Relaxed point defects in CdSe (P63mc)

Each is one defect in a periodic cell, named by the atoms that it adds and removes. Nearby atoms may have rearranged, and its site needn't be the most stable one. Unless it was free, the lattice is the bulk crystal's, which may come from another functional.

Na in place of one Cd atom (Cd23NaSe24, charge +1), relaxed in r2SCAN:
48
Lattice="8.6824 0 -7.076 -4.3412 7.5192 -7.076 4.3412 7.5192 7.076" pbc="T T T"
Cd 2.192 8.742 -10.617
Cd 6.451 8.714 -10.506
Se 4.343 5.05 -7.958
Se 2.169 8.801 -7.947
Se 6.488 8.779 -7.864
Cd 2.168 6.317 -7.065
Cd 4.361 10.116 -7.117
Cd 6.704 13.663 -7.056
Cd 6.512 6.294 -7.016
Cd 8.733 9.785 -6.924
Cd 3.841 2.802 -6.805
Cd 0.402 10.306 -6.849
Na 8.781 3.05 -6.702
Se -2.221 6.298 -4.491
Se 6.527 6.237 -4.371
Se 2.223 6.28 -4.439
Se -0.039 9.947 -4.354
Se 4.356 10.046 -4.44
Se 6.554 13.777 -4.416
Se 4.26 2.43 -4.274
Se 8.795 9.944 -4.278
Se 8.674 2.542 -4.104
Cd -0.017 5.136 -3.619
Cd 6.521 8.769 -3.612
Cd 4.364 12.549 -3.588
Cd 8.716 12.493 -3.558
Cd 4.353 4.997 -3.55
Cd 2.209 8.77 -3.549
Cd -0.034 12.479 -3.524
Cd 8.696 5.054 -3.399
Se 1.233 0.965 -1.061
Se 11.842 8.503 -1.063
Se -0.035 5.288 -1.031
Se 4.325 5.06 -0.894
Se 2.235 8.776 -0.909
Se 6.496 8.785 -0.933
Se -0.016 12.197 -0.894
Se 4.319 12.677 -0.935
Se 8.722 5.16 -0.765
Cd 4.329 10.144 -0.165
Cd 2.131 6.3 -0.023
Cd 6.488 6.318 0.023
Cd 2.01 13.61 -0.048
Se 4.357 10.181 2.478
Se 2.167 6.204 2.626
Se 6.472 6.204 2.652
Cd 2.386 8.714 3.406
Cd 6.311 8.718 3.423

Na in place of one Cd atom (Cd47NaSe48, charge -1), relaxed in r2SCAN:
96
Lattice="0 0 14.152 13.0236 7.5192 0 0 15.0384 0" pbc="T T T"
Na -0.001 2.51 0.006
Cd 4.34 10.024 0.004
Cd 8.681 17.544 0.008
Se 2.166 6.27 2.656
Se 6.507 6.26 2.659
Se 10.848 6.273 2.663
Se 0 10.032 2.66
Se 4.344 10.024 2.664
Se 8.684 10.016 2.654
Se 2.179 13.787 2.654
Se 6.52 13.781 2.66
Se 10.864 13.786 2.664
Se 4.342 17.533 2.663
Se 8.684 17.544 2.668
Se 0.005 2.51 2.753
Cd 4.328 5.004 3.52
Cd 8.686 5.017 3.527
Cd 2.17 8.766 3.524
Cd 6.52 8.771 3.523
Cd 0.003 12.547 3.521
Cd 4.338 12.536 3.523
Cd 8.696 12.521 3.52
Cd 6.508 16.291 3.528
Cd 10.855 16.285 3.528
Cd 2.145 1.26 3.564
Cd 0.008 4.986 3.57
Cd 10.879 8.793 3.56
Se 0.002 5.027 6.238
Se 4.343 5.014 6.185
Se 8.678 5.01 6.191
Se 2.171 8.776 6.188
Se 6.51 8.769 6.187
Se 10.842 8.767 6.232
Se 0.003 12.53 6.186
Se 4.346 12.53 6.187
Se 8.68 12.53 6.185
Se 2.184 16.282 6.234
Se 6.517 16.288 6.191
Se 10.853 16.297 6.191
Cd 0.002 2.505 7.105
Cd 2.181 6.273 7.081
Cd 6.51 6.264 7.073
Cd 0.001 10.028 7.073
Cd 4.343 10.025 7.067
Cd 8.676 10.027 7.078
Cd 2.174 13.775 7.08
Cd 6.515 13.782 7.072
Cd 10.844 13.791 7.076
Cd 4.351 17.548 7.076
Cd 8.683 17.545 7.075
Cd 10.853 21.296 7.073
Se 2.184 6.274 9.729
Se 6.509 6.262 9.733
Se -0.001 10.029 9.733
Se 4.343 10.025 9.726
Se 8.672 10.031 9.726
Se 2.172 13.771 9.728
Se 6.517 13.783 9.733
Se 10.835 13.795 9.724
Se 8.684 17.547 9.734
Se 4.359 17.553 9.725
Se 10.854 21.287 9.721
Se 0.003 2.507 9.759
Cd 4.338 5.011 10.637
Cd 8.683 5.015 10.626
Cd 2.171 8.775 10.618
Cd 6.513 8.77 10.618
Cd 10.84 8.758 10.635
Cd 0 12.536 10.632
Cd 4.344 12.531 10.618
Cd 8.684 12.527 10.635
Cd 13.017 12.557 10.635
Cd 2.195 16.284 10.638
Cd 6.515 16.289 10.625
Cd 10.853 16.293 10.626
Se 10.78 8.727 13.247
Se 13.019 12.618 13.245
Se 2.242 16.247 13.248
Se 4.331 5.003 13.295
Se 2.176 8.807 13.274
Se 6.474 8.757 13.273
Se 4.369 12.506 13.274
Se 8.69 12.523 13.293
Se 6.544 16.28 13.279
Se 10.841 16.321 13.281
Se 8.659 20.025 13.28
Se 13.022 20.058 13.292
Cd 2.139 6.285 14.128
Cd 6.498 6.253 14.147
Cd 10.825 6.281 14.141
Cd 8.677 9.984 14.127
Cd 2.201 13.797 14.126
Cd 6.526 13.776 14.148
Cd 10.878 13.799 14.143
Cd 4.341 17.506 14.14
Cd 13.02 17.557 14.148

One Cd vacancy (Cd35Se36), relaxed in r2SCAN+rVV10:
71
Lattice="-12.9496 0 0 6.4748 -11.2146 0 0 0 14.0847" pbc="T T T"
Cd 0 -4.984 0.016
Se -6.475 -8.723 2.351
Se -2.171 -8.739 2.639
Se 2.171 -8.739 2.639
Se -8.612 -4.987 2.639
Se -4.337 -4.987 2.639
Se -10.783 -1.227 2.639
Se -6.475 -1.246 2.641
Se -2.166 -1.227 2.639
Se 0 -4.984 2.665
Cd 0 -9.965 3.523
Cd -4.434 -9.901 3.463
Cd 4.434 -9.901 3.463
Cd -6.475 -6.366 3.463
Cd -2.18 -6.243 3.498
Cd 2.18 -6.243 3.498
Cd -8.636 -2.494 3.523
Cd -4.313 -2.494 3.523
Cd 0 -2.467 3.498
Se -4.328 -9.962 6.13
Se 4.328 -9.962 6.13
Se -6.475 -6.244 6.13
Se 0 -9.962 6.18
Se -2.162 -6.233 6.162
Se 2.162 -6.233 6.162
Se -8.639 -2.495 6.18
Se -4.311 -2.495 6.18
Se 0 -2.488 6.162
Cd 0 -4.984 7.04
Cd -6.475 -8.723 7.058
Cd -2.178 -8.726 7.051
Cd 2.178 -8.726 7.051
Cd -8.62 -5 7.051
Cd -4.329 -5 7.051
Cd -10.798 -1.227 7.051
Cd -6.475 -1.246 7.051
Cd -2.151 -1.227 7.051
Se -6.475 -8.723 9.689
Se -2.182 -8.736 9.705
Se 2.182 -8.736 9.705
Se -8.609 -4.999 9.705
Se -4.34 -4.999 9.705
Se 0 -4.984 9.694
Se -10.792 -1.218 9.705
Se -6.475 -1.246 9.704
Se -2.158 -1.218 9.705
Cd 0 -9.958 10.576
Cd -2.164 -6.234 10.581
Cd 2.164 -6.234 10.581
Cd -8.642 -2.498 10.576
Cd -4.307 -2.498 10.576
Cd 0 -2.485 10.581
Cd -4.339 -9.956 10.702
Cd 4.339 -9.956 10.702
Cd -6.475 -6.256 10.702
Se 0 -9.949 13.228
Se -2.165 -6.234 13.229
Se 2.165 -6.234 13.229
Se -8.65 -2.502 13.228
Se -4.3 -2.502 13.228
Se 0 -2.484 13.229
Se -4.504 -9.86 13.301
Se 4.504 -9.86 13.301
Se -6.475 -6.447 13.301
Cd -2.252 -8.769 14.056
Cd 2.252 -8.769 14.056
Cd -8.546 -5.042 14.056
Cd -4.403 -5.042 14.056
Cd -6.475 -1.246 14.065
Cd -10.798 -1.142 14.056
Cd -2.152 -1.142 14.056
